Relaxed structures from a DFT study of the intrinsic stacking fault on (111) in a random zinc-blende CdTe0.833Se0.167 alloy

They can include metastable forms and reference structures, such as a clean host or a free molecule. Learned potentials proposed many of the starting structures, and made any amorphous part.

The alloy (Cd72Se12Te60), relaxed in r2SCAN:
144
Lattice="13.7571 -7.9426 0 0 15.8853 0 2.2928 1.3238 22.4803" pbc="T T T"
Cd 4.565 5.313 0.428
Cd 9.202 5.284 0.434
Cd 0.131 13.189 0.401
Cd 9.173 -2.669 0.465
Cd 13.732 -2.496 0.468
Cd 11.576 1.245 0.451
Cd 6.87 1.291 0.471
Cd 2.271 1.361 0.488
Cd 2.189 9.34 0.522
Cd 6.868 9.251 0.47
Cd 11.505 9.285 0.495
Cd 4.474 13.146 0.548
Te 13.857 5.244 3.239
Se 2.303 9.323 3.22
Se 4.54 13.172 3.245
Te 9.131 -2.633 3.298
Te 13.758 -2.596 3.317
Te 2.282 1.301 3.314
Te 6.844 1.271 3.293
Te 11.522 1.289 3.289
Te 9.186 5.284 3.265
Te 4.544 5.352 3.256
Te 6.796 9.306 3.294
Te 11.502 9.276 3.316
Cd 6.709 -1.436 4.18
Cd 9.18 2.606 4.198
Cd 13.88 2.576 4.196
Cd 4.57 2.691 4.2
Cd 6.878 6.63 4.205
Cd 11.537 6.576 4.183
Cd 2.286 6.815 4.173
Cd 9.149 10.578 4.199
Cd 4.442 10.653 4.18
Cd 2.42 14.493 4.205
Cd 13.787 -5.261 4.348
Cd 11.431 -1.336 4.347
Se 13.76 -5.247 7.037
Te 6.846 -1.352 7.03
Se 11.473 -1.374 7.024
Te 9.185 2.586 7.034
Te 13.773 2.579 7.032
Te 4.523 2.67 7.029
Te 2.238 6.648 7.019
Te 6.889 6.623 7.035
Te 11.518 6.636 7.018
Te 4.543 10.625 7.042
Te 9.238 10.617 7.024
Te 2.319 14.599 7.043
Cd 13.662 -2.691 7.872
Cd 9.251 -2.578 7.904
Cd 11.478 1.155 7.915
Cd 9.211 5.277 7.947
Cd 6.9 9.308 7.938
Cd 11.597 9.327 7.92
Cd 6.819 1.326 7.971
Cd 2.17 1.402 7.972
Cd 4.557 5.322 7.976
Cd 13.796 5.253 7.957
Cd 2.302 9.255 8.128
Cd 4.566 13.254 8.144
Te 9.139 -2.623 10.745
Te 13.764 -2.62 10.721
Te 2.3 1.294 10.825
Te 6.803 1.309 10.809
Te 11.511 1.281 10.757
Te 4.562 5.313 10.812
Te 9.181 5.289 10.776
Te 13.853 5.252 10.794
Se 2.325 9.291 10.801
Te 6.835 9.32 10.775
Te 11.503 9.281 10.76
Se 4.535 13.217 10.821
Cd 4.486 10.658 11.638
Cd 6.749 -1.403 11.65
Cd 9.175 2.598 11.672
Cd 13.864 2.564 11.679
Cd 11.521 6.597 11.677
Cd 6.88 6.653 11.716
Cd 2.281 6.752 11.669
Cd 9.185 10.605 11.709
Cd 13.781 -5.254 11.768
Cd 11.454 -1.36 11.767
Cd 2.392 14.512 11.809
Cd 4.543 2.68 11.871
Te 6.798 -1.303 14.481
Te 9.12 2.639 14.5
Te 13.816 2.68 14.516
Te 2.302 6.586 14.507
Te 6.847 6.59 14.544
Te 11.507 6.623 14.502
Te 4.548 10.647 14.477
Se 2.339 14.577 14.502
Te 13.812 -5.297 14.592
Te 11.494 -1.347 14.591
Se 4.531 2.611 14.561
Te 9.192 10.614 14.551
Cd 4.481 0.048 15.401
Cd 9.141 -0.024 15.429
Cd 6.736 3.879 15.413
Cd 11.45 3.952 15.416
Cd 9.173 7.927 15.449
Cd 13.891 7.87 15.382
Cd 13.807 0.032 15.506
Cd 2.402 3.929 15.528
Cd 4.554 7.995 15.454
Cd 6.858 11.935 15.47
Cd 2.317 12.072 15.482
Cd 11.497 -3.999 15.614
Te 4.547 -0.006 18.246
Te 6.799 3.937 18.25
Se 2.265 3.969 18.218
Te 11.466 3.973 18.247
Te 13.78 7.994 18.217
Se 11.515 -3.971 18.293
Te 9.18 -0.049 18.26
Te 13.804 -0.043 18.329
Te 4.531 7.927 18.288
Te 9.179 7.974 18.276
Te 2.329 11.935 18.327
Te 6.896 11.937 18.302
Cd 13.781 -2.774 19.113
Cd 2.3 1.46 19.142
Cd 11.485 9.376 19.146
Cd 9.306 -2.728 19.184
Cd 6.87 1.276 19.22
Cd 11.473 1.306 19.188
Cd 4.437 5.227 19.157
Cd 9.129 5.284 19.161
Cd 13.758 5.341 19.206
Cd 6.844 9.259 19.209
Cd 2.296 9.289 19.376
Cd 4.614 13.261 19.375
Te 9.135 -2.646 22.019
Te 13.79 -2.632 21.96
Te 2.311 1.311 21.97
Te 11.502 1.322 22.014
Te 4.521 5.331 21.989
Te 9.162 5.282 21.994
Te 13.822 5.258 22.024
Te 6.795 9.32 22.036
Te 11.486 9.289 21.988
Te 6.84 1.258 22.055
Se 2.341 9.313 22.067
Se 4.602 13.193 22.066

The alloy (Cd72Se12Te60), relaxed in r2SCAN:
144
Lattice="13.7571 -7.9426 0 0 15.8853 0 -2.2928 1.3238 22.4796" pbc="T T T"
Cd 4.566 5.313 0.426
Cd 9.208 5.284 0.448
Cd 0.124 13.186 0.394
Cd 11.501 -6.607 0.498
Cd 9.179 -2.674 0.466
Cd 11.573 1.243 0.454
Cd 6.875 1.299 0.471
Cd 2.272 1.36 0.498
Cd -0.036 5.446 0.467
Cd 6.879 9.25 0.453
Cd 2.175 9.341 0.526
Cd 4.469 13.152 0.542
Se 2.276 9.327 3.223
Te 0.089 13.181 3.234
Se 4.528 13.184 3.235
Te 11.497 -6.62 3.319
Te 9.158 -2.638 3.3
Te 2.282 1.3 3.325
Te 6.857 1.287 3.292
Te 11.526 1.283 3.295
Te -0.019 5.347 3.314
Te 4.555 5.348 3.256
Te 9.199 5.28 3.281
Te 6.822 9.3 3.275
Cd 6.724 -1.433 4.123
Cd 2.282 6.802 4.138
Cd 4.454 10.641 4.103
Cd 9.199 2.602 4.223
Cd 4.575 2.687 4.21
Cd 6.889 6.63 4.208
Cd 11.546 6.574 4.213
Cd 0.101 10.532 4.231
Cd 9.158 10.579 4.222
Cd 2.395 14.488 4.215
Cd 0.018 2.683 4.336
Cd 11.435 -1.322 4.396
Te 9.254 -5.268 7.05
Te 6.877 -1.345 6.964
Se -0.029 2.705 7.024
Te 4.526 2.657 7.04
Te 2.222 6.622 6.977
Te 6.909 6.622 7.039
Te 4.569 10.602 6.951
Te 2.261 -1.299 7.057
Se 11.48 -1.338 7.08
Te 9.212 2.591 7.062
Te 11.528 6.645 7.05
Te -0.024 10.557 7.076
Cd 9.251 -2.573 7.91
Cd 6.843 1.309 7.944
Cd 2.137 1.415 7.938
Cd -0.099 5.244 7.895
Cd 4.555 5.336 7.938
Cd 6.901 9.312 7.94
Cd 11.602 -6.562 7.98
Cd 4.582 -2.64 7.98
Cd 9.227 5.282 7.978
Cd 2.312 9.257 7.992
Cd 11.479 1.174 8.051
Cd 0.003 13.207 8.106
Se 11.496 1.323 10.745
Te -0.034 5.291 10.75
Te 9.204 -2.588 10.751
Te 2.196 1.32 10.782
Te 6.909 1.309 10.78
Te 4.581 5.302 10.768
Te 9.267 5.261 10.81
Te 11.517 9.234 10.832
Te 2.256 9.305 10.812
Te 6.897 9.286 10.778
Se -0.05 13.203 10.794
Te 4.538 13.241 10.802
Cd -0.116 10.645 11.61
Cd 2.141 14.493 11.643
Cd 9.212 -5.254 11.717
Cd 11.487 -1.186 11.689
Cd 4.559 2.614 11.667
Cd 9.297 2.557 11.659
Cd 2.266 6.627 11.714
Cd 6.924 6.598 11.683
Cd 6.866 -1.346 11.753
Cd 11.581 6.563 11.804
Cd 4.592 10.59 11.772
Cd -0.031 2.695 11.905
Te 11.487 -1.355 14.52
Te 4.524 2.64 14.497
Te 9.237 2.676 14.501
Te 2.248 6.582 14.542
Te 6.917 6.619 14.507
Se 11.512 6.633 14.499
Te -0.044 10.647 14.457
Te 2.205 14.59 14.476
Te 9.231 -5.299 14.557
Te 6.907 -1.347 14.583
Se -0.051 2.617 14.583
Te 4.6 10.609 14.598
Cd 4.554 -0.024 15.424
Cd 2.153 3.882 15.436
Cd 6.867 3.941 15.403
Cd 9.305 7.874 15.369
Cd -0.109 15.933 15.408
Cd 11.564 -4.016 15.529
Cd 9.221 0.031 15.496
Cd 11.488 4.127 15.478
Cd 4.578 7.91 15.455
Cd -0.026 8.007 15.468
Cd 2.255 11.943 15.469
Cd 6.927 -3.999 15.607
Se 11.439 -3.975 18.219
Te 6.884 3.967 18.237
Te 9.201 7.993 18.206
Se 6.935 -3.973 18.287
Te 4.598 -0.049 18.256
Te 9.221 -0.046 18.321
Te 2.218 3.94 18.267
Te 11.502 3.991 18.322
Te -0.049 7.929 18.298
Te 4.592 7.97 18.281
Te 2.309 11.939 18.302
Te -0.036 15.881 18.252
Cd 11.473 -6.483 19.146
Cd 9.196 -2.776 19.11
Cd 6.905 9.372 19.133
Cd 4.725 -2.728 19.179
Cd 2.289 1.274 19.223
Cd 6.892 1.303 19.187
Cd -0.149 5.227 19.164
Cd 4.556 5.282 19.166
Cd 9.172 5.34 19.197
Cd 2.262 9.264 19.219
Cd 11.465 1.346 19.372
Cd 0.027 13.26 19.376
Te 9.203 -2.641 21.955
Te 6.915 1.318 22.015
Te -0.068 5.332 21.996
Te 4.582 5.288 21.997
Te 9.232 5.253 22.018
Te 2.205 9.325 22.045
Te 6.906 9.28 21.976
Te 11.483 9.253 21.974
Te 4.549 13.243 22.016
Te 2.257 1.265 22.057
Se 11.505 1.369 22.063
Se 0.011 13.193 22.065

The alloy (Cd72Se12Te60), relaxed in r2SCAN:
144
Lattice="13.7571 -7.9426 0 0 15.8853 0 0 -2.6476 22.4798" pbc="T T T"
Cd 4.558 5.315 0.441
Cd 9.204 5.285 0.429
Cd 0.126 13.184 0.386
Cd 11.507 -6.604 0.505
Cd 9.181 -2.672 0.463
Cd 13.73 -2.498 0.472
Cd 11.575 1.238 0.461
Cd 6.868 1.295 0.466
Cd 2.268 1.362 0.493
Cd 2.186 9.333 0.522
Cd 6.874 9.251 0.461
Cd 4.475 13.143 0.543
Se 4.54 -2.715 3.238
Se 2.295 9.311 3.22
Te 0.089 13.183 3.222
Te 11.508 -6.608 3.328
Te 9.155 -2.632 3.296
Te 13.756 -2.595 3.322
Te 2.275 1.314 3.32
Te 6.85 1.281 3.288
Te 11.528 1.275 3.301
Te 9.192 5.288 3.26
Te 4.535 5.359 3.271
Te 6.803 9.307 3.283
Cd 6.723 -1.436 4.139
Cd 9.149 -5.305 4.199
Cd 2.407 -1.389 4.171
Cd 9.193 2.61 4.193
Cd 4.575 2.692 4.203
Cd 6.882 6.631 4.194
Cd 11.541 6.576 4.193
Cd 2.272 6.811 4.206
Cd 0.123 10.524 4.193
Cd 4.438 10.64 4.156
Cd 11.445 -1.344 4.393
Cd 0.025 2.697 4.374
Te 9.229 -5.269 7.024
Te 6.872 -1.354 6.984
Te 2.282 -1.29 7.006
Te 9.209 2.597 7.03
Te 4.529 2.669 7.031
Te 6.901 6.62 7.023
Te 11.525 6.633 7.029
Te 0.018 10.54 7.031
Te 4.529 10.596 7.014
Se 13.745 -5.218 7.066
Se 11.494 -1.378 7.076
Te 2.213 6.646 7.058
Cd 11.586 -6.561 7.914
Cd 9.253 -2.584 7.914
Cd 11.498 1.168 7.929
Cd 6.844 1.316 7.925
Cd 2.159 1.393 7.93
Cd 6.89 9.303 7.929
Cd 13.665 -2.689 8.005
Cd 4.561 -2.628 8.017
Cd 4.564 5.335 7.955
Cd 9.217 5.282 7.967
Cd 0.033 13.196 8.012
Cd 2.283 9.268 8.147
Se 0.008 5.313 10.712
Te 11.506 -6.574 10.754
Te 4.519 -2.662 10.841
Te 9.222 -2.644 10.756
Te 2.247 1.341 10.777
Te 6.873 1.321 10.759
Te 11.561 1.269 10.771
Te 4.533 5.345 10.787
Te 9.194 5.299 10.797
Se 2.245 9.239 10.822
Te 6.831 9.281 10.765
Te 0.037 13.187 10.857
Cd 2.16 6.668 11.601
Cd 9.162 -5.308 11.717
Cd 6.884 -1.353 11.691
Cd 11.591 -1.407 11.689
Cd 9.224 2.601 11.672
Cd 4.566 2.669 11.703
Cd 0.007 2.812 11.689
Cd 6.877 6.628 11.738
Cd 11.5 6.653 11.742
Cd 4.448 10.506 11.675
Cd 0.099 10.516 11.817
Cd 2.259 -1.276 11.884
Te 2.245 6.671 14.45
Te 6.827 -1.331 14.515
Te 11.531 -1.295 14.521
Te 0.018 2.624 14.519
Te 4.548 2.614 14.534
Te 9.215 2.641 14.498
Se 0.043 10.597 14.508
Te 4.5 10.611 14.5
Te 9.199 -5.315 14.557
Se 2.241 -1.354 14.57
Te 6.894 6.639 14.573
Te 11.521 6.616 14.577
Cd 6.854 -4 15.428
Cd 4.444 -0.087 15.426
Cd 9.164 -0.025 15.422
Cd 6.879 3.943 15.443
Cd 11.594 3.9 15.377
Cd 2.179 11.965 15.404
Cd 11.506 -3.946 15.501
Cd 0.104 -0.04 15.524
Cd 2.27 4.033 15.462
Cd 4.548 7.956 15.468
Cd 0.031 8.094 15.491
Cd 9.21 7.924 15.599
Se 13.73 -7.941 18.215
Te 11.489 4.024 18.213
Te 2.253 11.911 18.25
Te 6.89 -4.018 18.259
Te 11.51 -4.015 18.326
Te 4.508 -0.03 18.26
Te 9.174 0.002 18.252
Te 2.243 3.96 18.293
Te 6.889 4.003 18.272
Se 9.226 7.947 18.28
Te 0.039 7.963 18.332
Te 4.602 7.965 18.301
Cd 11.488 -6.745 19.112
Cd 9.195 5.41 19.136
Cd 0.007 13.379 19.143
Cd 4.578 -2.695 19.221
Cd 9.182 -2.665 19.192
Cd 2.143 1.259 19.159
Cd 6.839 1.318 19.168
Cd 11.466 1.371 19.203
Cd 4.557 5.29 19.213
Cd 7.016 9.187 19.177
Cd 0.001 5.316 19.375
Cd 2.324 9.291 19.377
Te 11.501 -6.61 21.959
Te 9.208 -2.651 22.017
Te 6.865 1.316 22
Te 11.525 1.277 22.021
Te 2.227 1.361 21.991
Te 4.504 5.348 22.038
Te 9.199 5.318 21.98
Te 6.846 9.269 22.013
Te 0.018 13.224 21.97
Te 4.544 -2.713 22.057
Se 0.044 5.338 22.066
Se 2.309 9.216 22.066

The alloy (Cd72Se12Te60), relaxed in r2SCAN:
144
Lattice="13.7571 -7.9426 0 0 15.8853 0 -2.2928 1.3238 22.4795" pbc="T T T"
Cd 9.205 5.286 0.42
Cd 0.126 13.183 0.409
Cd 11.502 -6.604 0.481
Cd 9.19 -2.672 0.472
Cd 11.577 1.243 0.465
Cd 6.875 1.298 0.454
Cd 2.275 1.35 0.503
Cd 4.562 5.311 0.451
Cd -0.031 5.443 0.455
Cd 2.179 9.337 0.527
Cd 6.88 9.254 0.47
Cd 4.474 13.151 0.533
Se 2.281 9.317 3.224
Te 0.086 13.183 3.248
Se 4.536 13.184 3.229
Te 11.493 -6.603 3.303
Te 9.17 -2.635 3.304
Te 2.286 1.291 3.33
Te 6.854 1.284 3.276
Te 11.529 1.283 3.305
Te -0.015 5.339 3.302
Te 4.541 5.348 3.281
Te 9.179 5.294 3.252
Te 6.808 9.309 3.292
Cd 6.733 -1.435 4.111
Cd 4.438 10.652 4.121
Cd 9.191 2.618 4.182
Cd 4.578 2.679 4.212
Cd 6.877 6.636 4.211
Cd 11.524 6.588 4.172
Cd 2.262 6.8 4.162
Cd 0.114 10.526 4.228
Cd 9.151 10.58 4.219
Cd 2.407 14.48 4.216
Cd 0.025 2.679 4.327
Cd 11.456 -1.33 4.398
Te 6.906 -1.34 6.948
Te 9.241 -5.265 7.043
Te 4.54 2.65 7.036
Te 9.202 2.608 7.012
Se -0.024 2.685 7.012
Te 2.204 6.619 7.002
Te 6.879 6.631 7.039
Te 11.508 6.662 7.001
Te 4.533 10.614 6.968
Se 11.508 -1.363 7.078
Te 0.02 10.544 7.068
Te 2.279 14.563 7.054
Cd 11.586 -3.92 7.922
Cd 9.285 -0.098 7.89
Cd 0.005 0.165 7.941
Cd 2.165 3.925 7.913
Cd 6.881 3.948 7.95
Cd 11.482 4.005 7.949
Cd 4.53 7.945 7.932
Cd 6.876 11.897 7.921
Cd 4.623 -0.022 7.963
Cd 9.198 7.954 7.991
Cd -0.109 7.886 8.056
Cd 2.281 11.918 8.107
Te 9.242 -0.015 10.735
Se -0.008 7.976 10.745
Te 11.526 -3.943 10.769
Te 4.588 -0.055 10.788
Te 0.004 0.007 10.795
Te 2.211 3.98 10.762
Te 6.873 3.965 10.777
Te 11.53 3.976 10.786
Te 9.19 7.945 10.826
Te 4.499 7.993 10.765
Se 2.273 11.874 10.783
Te 6.846 11.907 10.757
Cd 2.152 6.674 11.65
Cd 0.101 10.52 11.614
Cd 2.276 14.414 11.645
Cd 9.185 -5.245 11.72
Cd 6.939 -1.329 11.734
Cd 11.601 -1.26 11.697
Cd 4.537 2.64 11.672
Cd 9.205 2.645 11.7
Cd 6.82 6.648 11.688
Cd 4.483 10.671 11.707
Cd 11.484 6.61 11.841
Cd -0.013 2.625 11.895
Te 11.512 -1.368 14.531
Te 4.517 2.645 14.506
Te 9.212 2.699 14.536
Te 2.229 6.589 14.493
Te 6.891 6.631 14.515
Se 11.491 6.639 14.528
Te 0.006 10.618 14.465
Te 4.591 10.631 14.548
Te 2.232 14.568 14.482
Te 9.23 -5.297 14.563
Te 6.924 -1.333 14.57
Se -0.055 2.594 14.576
Cd 4.567 -0.023 15.427
Cd 2.139 3.893 15.411
Cd 6.841 3.962 15.436
Cd 11.513 4.11 15.443
Cd 4.545 7.936 15.423
Cd 9.28 7.879 15.389
Cd -0.096 15.911 15.392
Cd 11.57 -4.028 15.536
Cd 9.241 0.034 15.482
Cd -0.013 7.995 15.506
Cd 2.272 11.937 15.514
Cd 6.919 -3.989 15.582
Se 11.438 -3.982 18.224
Te 2.211 3.945 18.246
Te 9.191 7.994 18.221
Te -0.033 15.875 18.241
Se 6.929 -3.969 18.266
Te 4.604 -0.045 18.258
Te 9.226 -0.043 18.31
Te 6.875 3.977 18.262
Te 11.511 3.988 18.3
Te -0.048 7.924 18.326
Te 4.58 7.981 18.254
Te 2.314 11.941 18.335
Cd 11.476 -6.492 19.145
Cd 9.192 -2.775 19.094
Cd 6.889 9.379 19.124
Cd 4.734 -2.721 19.187
Cd 2.288 1.28 19.208
Cd 6.9 1.304 19.188
Cd -0.151 5.217 19.174
Cd 4.537 5.298 19.16
Cd 9.185 5.334 19.194
Cd 2.264 9.262 19.237
Cd 11.461 1.353 19.374
Cd 0.019 13.263 19.383
Te 9.206 -2.639 21.94
Te 2.257 1.262 22.043
Te 6.923 1.319 22.016
Te -0.062 5.323 22.004
Te 4.571 5.292 21.99
Te 9.238 5.251 22.017
Te 11.486 9.246 21.975
Te 6.899 9.288 21.967
Te 4.56 13.244 22.023
Se -2.25 9.312 22.064
Te 2.212 9.32 22.061
Se 0.011 13.191 22.07

The alloy (Cd72Se12Te60), relaxed in r2SCAN:
144
Lattice="13.7571 -7.9426 0 0 15.8853 0 0 -2.6476 22.4786" pbc="T T T"
Cd 4.556 5.313 0.443
Cd 9.196 5.29 0.418
Cd 0.127 13.184 0.412
Cd 11.498 -6.601 0.485
Cd 9.188 -2.67 0.472
Cd 13.726 -2.5 0.452
Cd 11.581 1.246 0.474
Cd 6.872 1.3 0.458
Cd 2.274 1.354 0.504
Cd 2.182 9.338 0.527
Cd 6.872 9.255 0.467
Cd 4.479 13.15 0.535
Se 4.546 -2.708 3.229
Te 9.178 5.293 3.25
Se 2.285 9.318 3.224
Te 11.494 -6.61 3.306
Te 9.171 -2.631 3.306
Te 13.743 -2.609 3.298
Te 2.288 1.287 3.331
Te 6.861 1.281 3.279
Te 11.535 1.288 3.314
Te 4.531 5.341 3.274
Te 6.797 9.309 3.291
Te 0.088 13.181 3.25
Cd 6.734 -1.434 4.126
Cd 4.433 10.653 4.144
Cd 9.147 -5.307 4.202
Cd 2.417 -1.413 4.203
Cd 9.193 2.622 4.19
Cd 4.585 2.672 4.21
Cd 6.87 6.63 4.192
Cd 11.523 6.581 4.178
Cd 2.258 6.802 4.16
Cd 0.124 10.527 4.234
Cd 0.024 2.675 4.329
Cd 11.463 -1.329 4.394
Te 9.237 -5.258 7.023
Se 13.735 -5.258 7.011
Te 2.29 -1.346 7.041
Te 6.888 -1.334 6.963
Te 4.549 2.639 7.035
Te 9.2 2.616 7.02
Te 2.196 6.634 6.999
Te 6.87 6.625 7.018
Te 11.508 6.65 7.007
Te 4.508 10.627 6.996
Se 11.517 -1.35 7.075
Te 0.033 10.549 7.076
Cd 6.873 -3.992 7.918
Cd 11.58 -3.91 7.902
Cd 9.282 -0.099 7.87
Cd 0.029 0.149 7.902
Cd 2.18 3.935 7.878
Cd 4.534 7.946 7.924
Cd 9.186 7.957 7.948
Cd 4.596 -0.025 7.995
Cd 6.876 3.954 7.962
Cd 11.493 3.988 7.967
Cd 13.65 -0.039 8.083
Cd 2.26 11.927 8.185
Te 11.513 -3.924 10.747
Te 9.237 -0.022 10.712
Te 2.246 4.004 10.721
Te 6.849 -3.988 10.751
Te 4.537 -0.055 10.827
Te 0.046 -0.03 10.752
Te 11.548 3.944 10.805
Te 6.863 3.984 10.792
Te 9.176 7.945 10.782
Se -0.001 8.004 10.777
Te 4.52 7.982 10.755
Se 2.239 11.899 10.87
Cd 2.163 6.682 11.634
Cd 9.195 -5.266 11.713
Cd 6.921 -1.322 11.68
Cd 11.603 -1.246 11.695
Cd 0.007 2.614 11.74
Cd 4.535 2.648 11.703
Cd 9.189 2.639 11.671
Cd 11.484 6.624 11.733
Cd 6.838 6.664 11.737
Cd 4.474 10.659 11.669
Cd 2.259 -1.46 11.828
Cd 0.096 10.518 11.762
Se 2.233 -1.398 14.528
Te 6.838 -1.319 14.509
Te 11.529 -1.26 14.528
Te 4.534 2.611 14.536
Te 9.2 2.65 14.502
Te 2.257 6.672 14.482
Se 0.045 10.593 14.471
Te 4.522 10.64 14.501
Te 9.213 -5.3 14.555
Te 0.024 2.581 14.564
Te 11.521 6.601 14.571
Te 6.889 6.652 14.573
Cd 6.876 -3.98 15.441
Cd 4.426 -0.107 15.389
Cd 9.158 -0.007 15.444
Cd 11.597 3.884 15.366
Cd 6.862 3.953 15.44
Cd 2.176 11.941 15.405
Cd 11.52 -3.927 15.483
Cd 0.113 -0.088 15.535
Cd 2.266 4.028 15.479
Cd 4.555 7.983 15.473
Cd 0.039 8.107 15.495
Cd 9.217 7.931 15.583
Se 13.735 -7.962 18.222
Te 4.501 -0.039 18.229
Te 11.49 4.017 18.205
Te 2.251 11.902 18.249
Te 6.899 -4.017 18.268
Te 11.515 -4.01 18.311
Te 9.172 0.004 18.268
Te 2.243 3.954 18.308
Te 6.881 4.004 18.267
Se 9.227 7.946 18.266
Te 0.04 7.967 18.335
Te 4.606 7.972 18.307
Cd 11.492 -6.745 19.09
Cd 9.194 5.407 19.119
Cd 4.577 -2.696 19.209
Cd 9.193 -2.667 19.2
Cd 2.147 1.246 19.16
Cd 6.823 1.315 19.153
Cd 11.468 1.372 19.213
Cd 4.555 5.295 19.219
Cd 7.024 9.185 19.18
Cd 0.005 13.362 19.156
Cd 0 5.318 19.375
Cd 2.324 9.289 19.387
Te 11.497 -6.608 21.938
Te 4.548 -2.708 22.045
Te 9.217 -2.648 22.025
Te 6.859 1.319 21.986
Te 11.527 1.284 22.031
Te 2.228 1.352 21.992
Te 9.19 5.321 21.965
Te 4.501 5.35 22.046
Te 6.853 9.273 22.017
Te 0.019 13.219 21.982
Se 0.043 5.342 22.066
Se 2.307 9.221 22.074

The alloy (Cd72Se12Te60), relaxed in r2SCAN:
144
Lattice="13.7571 -7.9426 0 0 15.8853 0 2.2928 1.3238 22.479" pbc="T T T"
Cd 6.867 1.297 0.45
Cd 4.56 5.309 0.44
Cd 9.195 5.288 0.425
Cd 0.128 13.183 0.411
Cd 9.184 -2.67 0.476
Cd 13.726 -2.503 0.455
Cd 11.579 1.244 0.478
Cd 2.272 1.352 0.498
Cd 6.868 9.247 0.469
Cd 2.183 9.337 0.524
Cd 11.502 9.282 0.485
Cd 4.473 13.149 0.533
Se 2.288 9.315 3.221
Se 4.545 13.18 3.228
Te 9.164 -2.628 3.309
Te 13.744 -2.606 3.301
Te 2.288 1.292 3.325
Te 6.856 1.28 3.271
Te 11.531 1.293 3.317
Te 13.849 5.242 3.25
Te 4.537 5.344 3.271
Te 9.182 5.296 3.257
Te 6.802 9.301 3.293
Te 11.5 9.283 3.306
Cd 6.728 -1.43 4.134
Cd 4.438 10.652 4.133
Cd 9.183 2.621 4.188
Cd 13.884 2.583 4.23
Cd 4.583 2.676 4.204
Cd 6.872 6.627 4.21
Cd 11.528 6.589 4.176
Cd 2.262 6.799 4.16
Cd 9.149 10.579 4.198
Cd 2.421 14.48 4.205
Cd 13.787 -5.263 4.336
Cd 11.459 -1.326 4.388
Se 13.744 -5.254 7.02
Te 6.882 -1.326 6.973
Te 4.546 2.638 7.029
Te 9.177 2.61 7.018
Te 2.201 6.619 7.001
Te 6.865 6.612 7.037
Te 11.508 6.662 7.005
Te 4.52 10.619 6.981
Te 9.235 10.628 7.02
Te 2.299 14.558 7.043
Se 11.512 -1.354 7.068
Te 13.792 2.599 7.07
Cd 11.581 -3.912 7.892
Cd 9.285 -0.102 7.879
Cd 2.191 3.925 7.908
Cd 11.479 3.986 7.917
Cd 4.527 7.944 7.93
Cd 13.788 8.096 7.915
Cd 6.873 11.899 7.915
Cd 4.601 -0.009 8.026
Cd 6.858 3.942 7.995
Cd 9.178 7.96 7.951
Cd 13.652 -0.055 8.069
Cd 2.275 11.935 8.139
Te 11.518 -3.928 10.737
Te 9.25 -0.027 10.722
Te 11.527 3.935 10.749
Te 6.846 11.907 10.748
Se 13.758 0.028 10.76
Te 2.274 3.984 10.757
Te 6.832 3.958 10.828
Te 13.807 7.928 10.764
Te 4.499 7.991 10.76
Te 9.155 7.957 10.784
Se 2.262 11.913 10.819
Te 4.551 -0.021 10.863
Cd 13.864 2.575 11.629
Cd 6.928 -1.319 11.689
Cd 11.606 -1.261 11.716
Cd 9.189 2.638 11.671
Cd 11.475 6.608 11.671
Cd 2.161 6.663 11.658
Cd 6.814 6.655 11.716
Cd 9.196 10.641 11.708
Cd 4.473 10.67 11.671
Cd 13.764 -5.307 11.764
Cd 2.277 14.423 11.802
Cd 4.528 2.646 11.869
Te 6.84 -1.28 14.516
Te 9.121 2.645 14.504
Te 13.82 2.68 14.48
Te 2.296 6.567 14.504
Te 6.829 6.591 14.546
Te 11.493 6.619 14.501
Te 4.56 10.655 14.509
Se 2.311 14.555 14.499
Te 13.81 -5.319 14.592
Te 11.524 -1.327 14.554
Se 4.52 2.602 14.559
Te 9.2 10.627 14.552
Cd 4.47 0.029 15.368
Cd 6.727 3.876 15.405
Cd 11.459 3.947 15.413
Cd 9.162 7.934 15.437
Cd 13.875 7.853 15.398
Cd 9.188 -0.009 15.451
Cd 13.823 0.043 15.505
Cd 2.392 3.917 15.533
Cd 4.539 7.994 15.458
Cd 6.874 11.951 15.485
Cd 2.308 12.057 15.491
Cd 11.511 -3.979 15.592
Te 4.546 -0.013 18.224
Te 6.8 3.936 18.241
Se 2.268 3.962 18.221
Te 11.472 3.973 18.244
Te 13.78 7.99 18.229
Se 11.519 -3.963 18.272
Te 9.2 -0.045 18.275
Te 13.81 -0.038 18.325
Te 4.528 7.923 18.293
Te 9.176 7.979 18.265
Te 2.326 11.933 18.334
Te 6.903 11.94 18.316
Cd 13.783 -2.773 19.1
Cd 2.308 1.452 19.144
Cd 9.13 5.288 19.147
Cd 11.482 9.384 19.13
Cd 9.317 -2.726 19.191
Cd 6.867 1.271 19.2
Cd 11.489 1.313 19.204
Cd 4.441 5.222 19.16
Cd 13.758 5.339 19.218
Cd 6.841 9.258 19.212
Cd 2.297 9.289 19.383
Cd 4.613 13.263 19.374
Te 13.787 -2.637 21.946
Te 9.143 -2.646 22.026
Te 2.313 1.303 21.973
Te 6.837 1.259 22.037
Te 11.509 1.323 22.027
Te 4.521 5.323 21.992
Te 9.156 5.288 21.981
Te 13.818 5.253 22.036
Te 6.791 9.316 22.041
Te 11.483 9.29 21.973
Se 2.335 9.311 22.071
Se 4.598 13.191 22.065
